Relaxed structures from a DFT study of interstitial F in amorphous In-Ga-Zn oxide (In:Ga:Zn = 1:2:1)

They can include metastable forms and reference structures, such as a clean host or a free molecule. Learned potentials proposed many of the starting structures, and made any amorphous part.

A periodic cell (Ga36In18O99Zn18), relaxed in r2SCAN:
171
Lattice="13.0268 0 0 0 13.0268 0 0 0 13.0268" pbc="T T T"
O 8.488 12.988 0.04
Ga 3.461 8.071 0.13
O 12.788 3.866 0.207
Ga 10.344 8.111 0.219
O 3.456 12.627 0.281
O 6.934 2.567 0.515
Ga 1.365 2.952 0.463
O 8.122 5.468 0.469
Ga 8.565 1.635 0.627
O 4.647 9.411 0.613
Zn 2.971 10.833 0.675
Ga 11.218 3.144 0.932
O 9.991 9.849 1.015
Ga 11.73 10.417 0.975
Zn 8.669 11.34 0.991
Ga 12.92 0.523 1.065
O 12.991 11.7 1.1
Ga 1.361 6.009 1.218
O 1.459 1.45 1.476
O 4.21 2.485 1.461
O 2.141 4.364 1.519
O 2.947 6.98 1.581
O 7.263 10.01 1.597
O 11.58 1.595 1.84
O 9.692 7.41 1.944
Ga 9.136 5.626 1.964
O 10.557 4.463 2.113
In 3.359 0.464 2.204
Ga 3.741 4.062 2.403
O 5.484 4.649 2.369
O 0.012 6.356 2.359
Zn 5.653 9.133 2.37
O 8.475 1.776 2.474
In 6.323 2.309 2.544
O 6.894 7.595 2.539
Ga 8.402 8.701 2.478
O 2.834 11.37 2.602
O 9.724 12.037 2.598
O 5.497 0.326 2.74
O 11.951 9.928 2.828
Zn 12.638 8.112 3.134
In 0.783 11.095 3.099
Ga 6.445 5.966 3.223
Ga 2.709 7.8 3.229
O 1.336 8.988 3.215
O 4.218 8.73 3.5
O 0.228 0.006 3.643
Ga 9.189 0.49 3.567
In 11.798 5.181 3.62
O 8.164 5.26 3.576
Ga 10.423 10.688 3.598
Zn 12.078 1.532 3.71
O 9.104 9.469 4.028
O 3.086 0.908 4.237
O 12.58 3.364 4.223
O 3.223 3.894 4.198
Ga 5.984 12.548 4.303
In 3.424 10.33 4.519
O 7.731 0.109 4.631
O 6.056 2.681 4.574
O 2.367 6.679 4.647
O 10.585 0.764 4.718
O 5.558 6.346 4.75
O 12.118 7.011 4.697
O 5.466 10.841 4.67
Zn 1.414 3.651 4.881
Zn 4.232 2.203 5.071
Zn 3.862 5.469 5.127
O 1.611 11.096 5.127
Ga 8.609 4.598 5.311
O 11.061 11.011 5.313
In 1.451 0.214 5.374
O 10.46 4.959 5.452
O 8.586 2.82 5.616
Ga 0.781 6.863 5.622
Ga 7.154 1.597 5.712
O 5.539 0.405 5.915
O 1.066 2.189 6.094
Zn 11.887 3.459 6.116
O 0.637 5.086 6.128
Zn 10.854 6.774 6.173
In 9.517 9.974 6.259
Ga 11.161 12.908 6.256
O 3.722 9.182 6.387
Ga 6.147 6.47 6.479
O 0.639 8.422 6.495
In 5.886 9.898 6.536
In 0.199 10.436 6.617
O 7.606 5.384 6.712
O 12.898 12.518 6.746
O 9.485 8.009 6.765
O 7.723 10.871 6.767
O 4.435 5.764 7.01
O 11.223 1.714 7.066
O 4.01 2.382 7.067
Zn 3.295 7.383 7.216
O 2.685 0.153 7.334
Zn 9.363 2.294 7.347
Ga 4.51 0.528 7.425
O 7.831 1.064 7.434
O 6.319 8.047 7.373
Ga 2.152 2.066 7.573
O 10.036 12.059 7.569
Ga 8.182 12.343 7.841
O 11.741 9.658 7.95
O 12.284 3.897 8.071
Ga 0.833 4.966 8.085
O 1.645 6.651 8.07
O 11.491 6.758 8.136
O 4.915 10.835 8.136
Zn 4.275 4.162 8.203
Ga 3.328 9.914 8.154
O 1.647 10.528 8.219
O 2.232 3.753 8.345
Zn 0.022 8.126 8.422
Ga 12.281 2.065 8.574
Ga 9.949 7.815 8.55
O 9.277 3.673 8.669
Zn 10.776 5.019 8.837
O 6.011 3.58 8.901
In 7.566 4.969 8.92
O 5.4 0.328 8.953
O 0.948 1.495 8.953
O 3.706 8.277 9.02
In 1.513 12.433 9.111
Zn 5.684 8.07 9.307
In 10.96 11.039 9.277
O 9.08 6.435 9.419
O 9.613 9.342 9.529
O 7.831 11.82 9.547
Zn 5.858 11.495 9.667
In 6.352 1.834 9.894
O 12.679 12.058 9.928
O 11.22 1.671 9.993
O 3.62 5.111 9.965
O 6.272 6.335 9.981
O 0.787 5.151 10.134
In 2.341 6.877 10.1
Zn 2.183 3.763 10.348
O 0.693 8.188 10.313
O 3.027 12.152 10.393
O 6.51 9.244 10.596
O 8.149 1.325 10.732
In 9.616 2.834 10.686
O 10.805 4.612 10.763
Ga 8.348 9.3 10.848
Ga 11.827 0.241 11.034
Ga 4.947 5.712 11.042
O 10.326 12.15 10.982
O 7.963 4.273 11.096
Ga 8.492 12.505 11.217
O 4.856 1.606 11.44
In 9.228 5.981 11.537
O 5.648 11.892 11.552
Ga 4.096 12.899 11.606
In 12.48 5.369 11.721
O 3.861 7.1 11.699
O 8.895 8.002 12.046
O 8.209 10.735 12.009
O 2.535 3.067 12.08
Ga 0.614 8.474 12.104
O 12.693 1.023 12.367
O 5.281 4.447 12.357
In 6.231 10.205 12.542
Ga 4.314 2.845 12.632
O 0.977 6.641 12.568
Ga 7.088 4.186 12.737
O 10.968 6.461 12.666
O 9.818 2.729 12.851
O 12.083 9.019 12.868
O 2.069 9.281 12.9

A periodic cell (Ga36In18O99Zn18), relaxed in r2SCAN:
171
Lattice="13.0268 0 0 0 13.0268 0 0 0 13.0268" pbc="T T T"
O 8.411 12.997 0.011
O 12.784 3.798 0.099
Ga 3.497 8.082 0.127
Ga 10.434 8.33 0.143
O 3.551 12.585 0.302
Ga 1.39 2.994 0.492
O 8.17 5.514 0.48
Ga 11.892 10.831 0.499
O 6.961 2.604 0.557
O 4.813 9.233 0.597
Zn 2.512 11.02 0.56
Ga 8.563 1.613 0.665
O 10.218 10.081 0.878
Ga 11.224 3.208 0.96
Zn 8.732 11.359 0.964
O 0.544 11.484 1.098
O 1.474 1.345 1.208
Ga 1.379 6.054 1.238
Ga 12.969 0.335 1.4
O 4.204 2.486 1.471
O 2.114 4.374 1.575
O 2.971 6.984 1.592
O 7.337 10.019 1.609
O 11.713 1.702 1.844
O 9.736 7.539 1.874
Ga 9.19 5.748 1.963
O 10.602 4.56 2.101
In 3.418 0.409 2.193
Zn 5.684 9.094 2.347
Ga 3.747 4.055 2.419
O 5.503 4.631 2.399
O 0.023 6.35 2.381
O 8.486 1.769 2.513
Ga 8.398 8.712 2.488
In 6.34 2.343 2.577
O 6.94 7.567 2.568
O 2.896 11.346 2.641
O 9.739 12.082 2.622
O 5.519 0.36 2.792
O 12.032 9.928 2.75
Zn 12.628 8.124 3.106
In 0.832 10.943 3.13
Ga 6.491 5.942 3.246
Ga 2.788 7.725 3.291
O 1.399 8.886 3.365
O 0.147 13.003 3.383
O 4.294 8.666 3.54
Ga 10.53 10.678 3.478
Ga 9.185 0.482 3.622
O 8.233 5.282 3.584
Zn 12.025 1.579 3.741
In 11.822 5.183 3.675
O 9.172 9.495 3.98
O 2.974 0.982 4.166
O 3.229 3.873 4.209
O 12.588 3.363 4.263
Ga 6.014 12.53 4.326
In 3.45 10.305 4.472
O 6.04 2.697 4.609
O 7.737 0.121 4.699
O 2.422 6.609 4.718
O 12.15 7.019 4.716
O 5.488 10.829 4.662
O 10.583 0.826 4.78
O 5.609 6.29 4.778
Zn 1.43 3.651 4.905
Zn 4.212 2.162 5.064
O 1.622 11.124 5.123
Zn 3.931 5.393 5.163
In 1.408 0.214 5.316
Ga 8.652 4.603 5.334
O 11.08 11.018 5.258
O 10.496 4.941 5.488
Ga 0.808 6.844 5.646
Ga 7.123 1.621 5.746
O 8.575 2.826 5.661
O 5.489 0.405 5.906
O 1.006 2.171 6.098
In 9.487 9.972 6.128
Zn 11.967 3.395 6.207
O 0.599 5.054 6.159
Zn 10.881 6.769 6.18
O 3.708 9.16 6.347
Ga 11.136 12.899 6.278
Ga 6.189 6.444 6.507
O 0.692 8.413 6.514
In 5.863 9.877 6.525
In 0.186 10.42 6.572
O 9.501 8.02 6.719
O 7.699 10.849 6.717
O 12.888 12.516 6.677
O 7.664 5.386 6.75
O 3.96 2.356 7.048
O 4.48 5.733 7.034
Zn 3.315 7.346 7.166
O 2.62 0.132 7.315
O 11.19 1.645 7.253
Ga 4.446 0.486 7.411
Zn 9.331 2.283 7.39
O 6.324 8.041 7.369
O 7.767 1.06 7.47
O 9.99 12.021 7.514
Ga 2.102 2.027 7.583
Ga 8.144 12.314 7.801
O 11.768 9.636 7.923
O 1.683 6.598 8.034
Ga 0.834 4.937 8.118
O 11.487 6.757 8.141
Ga 3.282 9.888 8.09
O 4.83 10.886 8.059
O 12.284 3.847 8.165
Zn 4.28 4.115 8.197
O 1.614 10.532 8.21
O 2.217 3.705 8.371
Zn 0.036 8.116 8.412
Ga 9.922 7.814 8.511
O 9.314 3.637 8.74
Ga 12.244 2.032 8.765
O 6.041 3.563 8.864
Zn 10.781 5.031 8.881
O 5.218 0.343 9.007
O 0.93 1.446 8.985
In 7.589 4.955 8.967
O 3.714 8.275 8.97
In 1.472 12.401 9.149
In 10.938 10.996 9.198
Zn 5.683 8.05 9.295
O 9.092 6.437 9.424
O 9.555 9.35 9.455
O 7.682 11.853 9.488
Zn 5.762 11.466 9.623
In 6.338 1.799 9.834
O 3.662 5.082 9.946
O 6.284 6.334 9.997
O 12.619 12.034 10.008
O 0.813 5.161 10.146
In 2.388 6.861 10.056
O 0.754 8.159 10.253
O 11.428 1.732 10.403
Zn 2.213 3.774 10.367
O 6.48 9.271 10.542
O 2.874 12.162 10.56
O 8.133 1.354 10.705
O 10.108 12.156 10.71
In 9.622 2.852 10.764
O 10.801 4.654 10.824
Ga 8.316 9.333 10.802
O 8 4.32 11.134
Ga 4.958 5.707 11.056
Ga 11.623 0.042 11.175
Ga 8.336 12.512 11.176
O 4.876 1.618 11.452
O 5.651 11.909 11.503
In 9.261 6.069 11.573
Ga 4.106 12.919 11.608
In 12.498 5.427 11.725
O 3.834 7.066 11.692
O 8.926 8.097 12.034
Ga 0.651 8.502 12.031
O 8.16 10.751 11.979
O 2.566 3.122 12.108
O 5.313 4.463 12.384
O 12.123 9.262 12.549
In 6.205 10.219 12.523
Ga 4.346 2.857 12.645
O 11.041 6.642 12.618
O 0.971 6.684 12.595
Ga 7.125 4.219 12.768
O 2.117 9.277 12.842
O 9.828 2.711 12.909
O 11.795 12.697 12.965

A periodic cell (FGa36In18O99Zn18, charge -1), relaxed in r2SCAN:
172
Lattice="13.0268 0 0 0 13.0268 0 0 0 13.0268" pbc="T T T"
O 11.491 12.441 0.009
Ga 3.48 8.117 0.126
O 12.794 3.837 0.168
Ga 10.407 8.229 0.203
O 3.466 12.653 0.312
Ga 1.378 2.956 0.528
O 8.165 5.495 0.475
Ga 8.557 1.617 0.644
O 6.948 2.605 0.552
O 4.8 9.258 0.594
Zn 2.487 11.045 0.595
Ga 11.814 10.726 0.719
Ga 12.95 0.377 0.922
Zn 8.755 11.384 0.935
Ga 11.223 3.183 0.959
O 10.069 9.92 1.033
O 0.54 11.583 1.088
Ga 1.351 6.042 1.239
O 1.445 1.397 1.447
O 4.215 2.509 1.498
O 2.112 4.384 1.586
O 2.929 7.015 1.575
O 7.306 10.051 1.591
O 11.736 1.615 1.733
O 9.741 7.452 1.925
Ga 9.17 5.68 1.977
O 10.584 4.495 2.132
In 3.367 0.451 2.244
Ga 3.744 4.09 2.423
O 5.481 4.692 2.39
O 13.011 6.37 2.368
Ga 8.45 8.755 2.425
Zn 5.685 9.116 2.35
O 8.492 1.786 2.493
In 6.337 2.343 2.575
O 6.961 7.616 2.568
O 9.709 12.095 2.617
O 12.03 10.036 2.669
O 2.906 11.374 2.662
O 5.502 0.369 2.795
Zn 12.612 8.168 3.068
Ga 6.471 5.999 3.235
Ga 2.734 7.798 3.246
In 0.837 11.075 3.161
O 1.347 8.965 3.309
O 4.264 8.695 3.518
Ga 10.502 10.704 3.478
Ga 9.206 0.518 3.616
Zn 12.126 1.51 3.617
O 8.173 5.252 3.564
In 11.806 5.184 3.69
O 0.193 12.978 3.736
O 9.181 9.494 3.978
O 12.597 3.343 4.234
O 3.242 3.901 4.22
O 3.025 0.974 4.254
Ga 6.013 12.55 4.329
In 3.471 10.324 4.498
O 6.06 2.713 4.606
O 2.381 6.643 4.639
O 7.744 0.141 4.676
O 10.623 0.847 4.745
O 12.148 7.07 4.698
O 5.502 10.843 4.683
O 5.592 6.348 4.775
Zn 1.44 3.651 4.877
Zn 4.234 2.21 5.08
Zn 3.894 5.476 5.139
O 11.104 11.018 5.235
O 1.673 11.093 5.186
Ga 8.628 4.619 5.313
In 1.445 0.2 5.421
O 10.446 5.024 5.418
O 8.59 2.841 5.645
Ga 0.794 6.859 5.606
Ga 7.148 1.628 5.743
O 5.523 0.42 5.926
O 1.011 2.204 6.135
O 0.644 5.077 6.145
In 9.503 10.001 6.137
Zn 12.099 3.201 6.184
Zn 10.853 6.798 6.151
Ga 11.179 12.871 6.224
O 3.733 9.161 6.383
Ga 6.161 6.465 6.51
O 0.746 8.396 6.537
In 5.878 9.883 6.549
In 0.239 10.405 6.617
O 7.627 5.389 6.734
O 9.496 8.051 6.729
O 7.704 10.863 6.713
O 12.891 12.479 6.791
O 4.443 5.761 7.026
O 3.963 2.385 7.064
O 11.218 1.623 7.223
Zn 3.276 7.372 7.22
O 2.642 0.153 7.36
Ga 4.467 0.528 7.416
Zn 9.372 2.289 7.358
O 6.329 8.044 7.399
O 7.815 1.066 7.453
O 10.002 11.996 7.471
Ga 2.111 2.042 7.62
Ga 8.163 12.321 7.806
O 11.784 9.623 7.929
O 12.295 3.828 8.131
Ga 0.828 4.935 8.112
O 1.666 6.601 8.101
O 11.481 6.75 8.121
Ga 3.311 9.902 8.135
O 4.863 10.881 8.093
Zn 4.261 4.153 8.211
O 1.641 10.533 8.257
O 2.218 3.716 8.4
Zn 0.032 8.091 8.427
Ga 9.933 7.823 8.514
O 9.302 3.651 8.703
Ga 12.236 2.013 8.773
Zn 10.789 5.012 8.839
O 6.021 3.587 8.867
In 7.583 4.966 8.946
O 5.257 0.374 9
O 0.929 1.444 9.001
O 3.706 8.28 9.018
In 10.972 11.024 9.19
In 1.469 12.402 9.208
Zn 5.683 8.065 9.325
O 9.08 6.448 9.413
O 9.597 9.351 9.481
O 7.679 11.853 9.485
Zn 5.751 11.517 9.657
In 6.317 1.843 9.873
O 3.639 5.087 9.976
O 6.272 6.332 10
In 2.349 6.863 10.114
O 12.651 11.972 10.082
O 0.792 5.141 10.161
O 11.33 1.675 10.319
O 0.701 8.165 10.298
Zn 2.193 3.767 10.402
O 2.984 12.127 10.494
O 6.51 9.249 10.586
O 10.125 12.232 10.635
O 8.106 1.367 10.714
In 9.615 2.836 10.729
O 10.8 4.638 10.784
Ga 8.349 9.318 10.818
O 7.987 4.307 11.115
Ga 4.947 5.718 11.064
Ga 11.686 0.03 11.249
Ga 8.369 12.519 11.154
O 4.858 1.624 11.47
O 5.658 11.911 11.549
In 9.255 6.037 11.551
Ga 4.105 12.914 11.644
In 12.485 5.391 11.736
O 3.824 7.077 11.71
O 8.93 8.059 12.043
O 8.214 10.754 11.969
F 0.183 1.038 12.138
O 2.556 3.119 12.147
Ga 0.609 8.5 12.081
O 5.306 4.464 12.382
In 6.249 10.22 12.549
O 11.013 6.559 12.642
O 0.959 6.673 12.59
Ga 4.335 2.862 12.67
O 12.091 9.174 12.748
Ga 7.117 4.214 12.755
O 2.088 9.304 12.847
O 9.827 2.712 12.889
O 8.36 13.004 13.021

A periodic cell (FGa36In18O99Zn18, charge -1), relaxed in HSE06:
172
Lattice="13.0268 0 0 0 13.0268 0 0 0 13.0268" pbc="T T T"
Ga 3.471 8.102 0.121
O 12.796 3.832 0.17
Ga 10.419 8.227 0.203
O 3.461 12.637 0.343
Ga 1.382 2.957 0.531
O 8.176 5.496 0.468
Ga 8.563 1.616 0.629
O 6.961 2.615 0.554
O 4.809 9.227 0.559
Zn 2.469 11.033 0.627
Ga 11.823 10.724 0.718
Ga 12.956 0.379 0.906
Zn 8.746 11.373 0.914
Ga 11.227 3.186 0.963
O 10.088 9.925 1.024
O 0.527 11.586 1.114
Ga 1.342 6.037 1.258
O 1.448 1.394 1.435
O 4.227 2.509 1.506
O 2.116 4.382 1.585
O 2.908 7.028 1.583
O 7.303 10.029 1.555
O 11.749 1.617 1.726
O 9.724 7.452 1.909
Ga 9.169 5.677 1.975
O 10.591 4.503 2.133
In 3.352 0.438 2.258
Zn 5.668 9.093 2.315
Ga 3.745 4.088 2.424
O 5.45 4.732 2.364
O 13.011 6.354 2.397
Ga 8.425 8.737 2.405
O 8.483 1.759 2.475
In 6.336 2.289 2.55
O 6.943 7.61 2.557
O 9.688 12.084 2.6
O 12.026 10.035 2.684
O 2.881 11.374 2.683
O 5.483 0.345 2.793
Zn 12.622 8.164 3.09
Ga 6.455 5.997 3.224
Ga 2.727 7.812 3.249
In 0.819 11.079 3.184
O 1.344 8.977 3.316
Ga 10.472 10.686 3.446
O 8.155 5.256 3.547
O 4.25 8.719 3.509
Ga 9.199 0.5 3.603
Zn 12.12 1.502 3.613
In 11.792 5.184 3.709
O 0.205 12.982 3.755
O 9.152 9.481 3.95
O 12.585 3.349 4.249
O 3.243 3.909 4.216
O 3.025 0.968 4.255
Ga 5.994 12.559 4.341
In 3.466 10.328 4.507
O 6.064 2.696 4.558
O 2.387 6.662 4.646
O 7.729 0.144 4.652
O 10.61 0.84 4.733
O 12.17 7.066 4.717
O 5.473 10.867 4.723
O 5.602 6.346 4.774
Zn 1.439 3.663 4.876
Zn 4.237 2.219 5.066
Zn 3.896 5.49 5.131
O 11.015 11.034 5.208
O 1.679 11.088 5.197
Ga 8.606 4.643 5.303
In 1.454 0.191 5.426
O 10.402 5.09 5.375
O 8.575 2.871 5.645
Ga 0.806 6.859 5.622
Ga 7.16 1.634 5.718
O 5.523 0.453 5.924
O 1.027 2.197 6.125
Zn 10.846 6.828 6.145
In 9.445 10.006 6.089
Zn 12.149 3.13 6.196
O 0.674 5.078 6.156
Ga 11.166 12.832 6.195
O 3.735 9.178 6.4
Ga 6.155 6.474 6.509
O 0.777 8.39 6.561
In 5.867 9.896 6.565
O 7.614 5.397 6.741
O 9.503 8.089 6.736
In 0.303 10.4 6.673
O 7.688 10.876 6.709
O 12.88 12.454 6.747
O 3.957 2.413 7.05
O 4.441 5.771 7.021
O 11.218 1.609 7.219
Zn 3.271 7.378 7.233
Zn 9.372 2.297 7.348
O 2.657 0.175 7.364
Ga 4.473 0.581 7.411
O 7.838 1.056 7.411
O 6.324 8.057 7.383
O 10.005 11.986 7.476
Ga 2.108 2.043 7.619
Ga 8.175 12.326 7.802
O 11.844 9.634 7.956
O 12.304 3.817 8.129
Ga 0.839 4.919 8.119
O 1.663 6.585 8.119
O 11.457 6.754 8.12
O 4.884 10.858 8.129
Zn 4.269 4.162 8.213
Ga 3.333 9.899 8.159
O 1.686 10.571 8.285
O 2.217 3.698 8.421
Zn 0.022 8.069 8.445
Ga 9.916 7.821 8.516
O 9.303 3.653 8.708
Ga 12.222 2.001 8.773
Zn 10.795 5.007 8.84
O 6.027 3.584 8.895
O 5.268 0.413 8.987
O 0.912 1.431 8.977
In 7.586 4.96 8.952
O 3.709 8.272 9.027
In 10.982 11.023 9.172
In 1.483 12.422 9.24
Zn 5.698 8.062 9.32
O 9.068 6.45 9.419
O 9.616 9.35 9.483
O 7.677 11.88 9.481
Zn 5.748 11.575 9.661
In 6.308 1.855 9.913
O 3.634 5.085 9.976
O 6.256 6.313 9.981
In 2.352 6.855 10.113
O 12.652 11.988 10.059
O 0.787 5.137 10.177
O 11.317 1.673 10.317
O 0.719 8.15 10.315
Zn 2.192 3.775 10.419
O 2.984 12.175 10.518
O 6.543 9.209 10.604
O 10.136 12.219 10.62
O 8.112 1.379 10.706
In 9.618 2.846 10.731
O 10.805 4.642 10.785
Ga 8.375 9.318 10.822
O 8.001 4.317 11.121
Ga 4.943 5.712 11.059
Ga 8.39 12.524 11.141
Ga 11.687 0.025 11.234
O 4.874 1.611 11.508
In 9.267 6.04 11.549
O 5.635 11.883 11.562
In 12.485 5.383 11.745
O 3.806 7.052 11.714
Ga 4.108 12.909 11.689
O 8.96 8.058 12.035
O 8.211 10.759 11.955
F 0.19 1.043 12.126
Ga 0.613 8.484 12.092
O 2.567 3.111 12.158
O 5.317 4.454 12.364
In 6.254 10.192 12.522
O 11.018 6.557 12.634
O 0.941 6.664 12.615
Ga 4.342 2.866 12.683
Ga 7.123 4.222 12.755
O 12.105 9.167 12.759
O 2.089 9.297 12.848
O 9.835 2.713 12.89
O 11.517 12.435 13.015
O 8.375 13.009 12.999

A periodic cell (Ga36In18O99Zn18), relaxed in HSE06:
171
Lattice="13.0268 0 0 0 13.0268 0 0 0 13.0268" pbc="T T T"
O 12.792 3.79 0.099
Ga 3.486 8.068 0.119
Ga 10.468 8.343 0.139
O 3.527 12.572 0.339
Ga 11.897 10.885 0.362
Ga 1.401 2.992 0.493
O 8.192 5.512 0.476
O 6.974 2.616 0.555
O 4.823 9.199 0.561
Zn 2.481 11.008 0.603
Ga 8.567 1.613 0.652
O 10.293 10.101 0.883
Zn 8.739 11.338 0.944
Ga 11.232 3.203 0.96
O 0.485 11.465 1.133
O 1.474 1.349 1.218
Ga 1.381 6.055 1.254
Ga 12.978 0.335 1.406
O 4.213 2.482 1.472
O 2.13 4.376 1.56
O 2.966 6.991 1.602
O 7.34 9.984 1.562
O 11.712 1.689 1.83
O 9.732 7.54 1.85
Ga 9.206 5.747 1.959
O 10.624 4.568 2.099
In 3.402 0.397 2.212
Zn 5.672 9.051 2.306
Ga 3.754 4.047 2.414
O 5.498 4.633 2.386
O 0.046 6.338 2.418
O 8.468 1.744 2.496
O 6.926 7.536 2.536
Ga 8.373 8.679 2.453
In 6.334 2.306 2.555
O 9.7 12.063 2.61
O 2.847 11.346 2.657
O 5.496 0.345 2.792
O 12.022 9.883 2.934
Ga 6.496 5.921 3.236
Zn 12.667 8.106 3.182
In 0.789 10.936 3.161
Ga 2.803 7.724 3.304
O 1.434 8.897 3.376
O 0.151 13.01 3.388
O 4.3 8.68 3.54
Ga 10.482 10.665 3.471
Ga 9.164 0.463 3.61
O 8.246 5.293 3.579
Zn 12.005 1.576 3.733
In 11.83 5.178 3.685
O 9.114 9.471 3.947
O 2.967 0.974 4.169
O 3.23 3.878 4.198
O 12.584 3.361 4.258
Ga 5.986 12.544 4.339
In 3.43 10.299 4.466
O 6.04 2.679 4.57
O 7.712 0.122 4.684
O 2.449 6.628 4.748
O 5.444 10.858 4.703
O 10.554 0.835 4.758
O 5.633 6.274 4.773
O 12.187 6.978 4.757
Zn 1.429 3.639 4.898
Zn 4.212 2.165 5.051
O 1.626 11.123 5.136
Zn 3.948 5.39 5.157
In 1.399 0.208 5.31
Ga 8.652 4.618 5.334
O 10.887 11.075 5.268
O 10.491 4.948 5.479
Ga 7.126 1.627 5.729
O 8.553 2.849 5.666
Ga 0.838 6.827 5.692
O 5.478 0.434 5.908
O 1.014 2.157 6.084
In 9.374 9.932 6.062
Zn 11.961 3.389 6.199
O 0.63 5.032 6.166
Zn 10.89 6.768 6.192
Ga 11.091 12.862 6.239
O 3.703 9.176 6.359
Ga 6.199 6.45 6.501
O 0.706 8.41 6.536
In 5.836 9.899 6.538
In 0.253 10.422 6.633
O 12.853 12.488 6.603
O 9.508 8.025 6.721
O 7.676 10.864 6.739
O 7.67 5.397 6.758
O 3.95 2.384 7.034
O 4.499 5.733 7.028
O 11.189 1.67 7.211
Zn 3.334 7.345 7.164
O 2.627 0.152 7.327
O 6.321 8.058 7.341
Ga 4.444 0.541 7.411
O 7.767 1.06 7.444
Zn 9.322 2.287 7.387
Ga 2.09 2.029 7.574
O 9.993 12.093 7.576
Ga 8.153 12.33 7.814
O 11.821 9.656 7.945
O 1.691 6.575 8.024
Ga 0.849 4.915 8.122
Ga 3.297 9.875 8.11
O 4.843 10.855 8.103
O 12.286 3.86 8.163
Zn 4.294 4.118 8.201
O 11.469 6.768 8.154
O 1.655 10.567 8.242
O 2.22 3.684 8.392
Zn 0.022 8.107 8.43
Ga 9.905 7.815 8.514
Ga 12.226 2.037 8.725
O 9.312 3.644 8.747
O 6.05 3.555 8.898
Zn 10.786 5.032 8.894
O 5.219 0.374 9
O 0.902 1.444 8.955
In 7.593 4.95 8.978
O 3.724 8.258 8.97
In 10.941 11.008 9.17
In 1.488 12.431 9.169
Zn 5.707 8.051 9.284
O 9.083 6.444 9.438
O 9.566 9.358 9.444
O 7.674 11.888 9.502
Zn 5.757 11.518 9.634
In 6.333 1.801 9.872
O 3.662 5.075 9.945
O 6.267 6.317 9.974
In 2.399 6.847 10.036
O 12.617 12.061 9.958
O 0.817 5.162 10.159
O 0.789 8.144 10.252
O 11.401 1.747 10.358
Zn 2.213 3.777 10.382
O 6.521 9.227 10.562
O 2.833 12.234 10.61
O 8.142 1.367 10.704
O 10.134 12.132 10.722
In 9.619 2.872 10.766
O 10.807 4.665 10.837
Ga 8.348 9.338 10.805
Ga 11.633 0.072 11.116
O 8.016 4.341 11.142
Ga 4.955 5.703 11.05
Ga 8.371 12.519 11.173
O 4.899 1.595 11.492
O 5.598 11.859 11.52
In 9.282 6.081 11.579
In 12.508 5.421 11.735
O 3.814 7.042 11.693
Ga 4.095 12.912 11.66
O 8.971 8.109 12.029
Ga 0.661 8.493 12.021
O 8.162 10.756 11.973
O 2.578 3.103 12.112
O 5.325 4.456 12.369
O 12.131 9.289 12.473
In 6.215 10.183 12.498
O 0.953 6.687 12.62
O 11.065 6.655 12.611
Ga 4.357 2.857 12.652
Ga 7.135 4.229 12.768
O 2.114 9.272 12.843
O 9.837 2.71 12.907
O 11.864 12.732 12.894
O 8.432 12.998 13.024
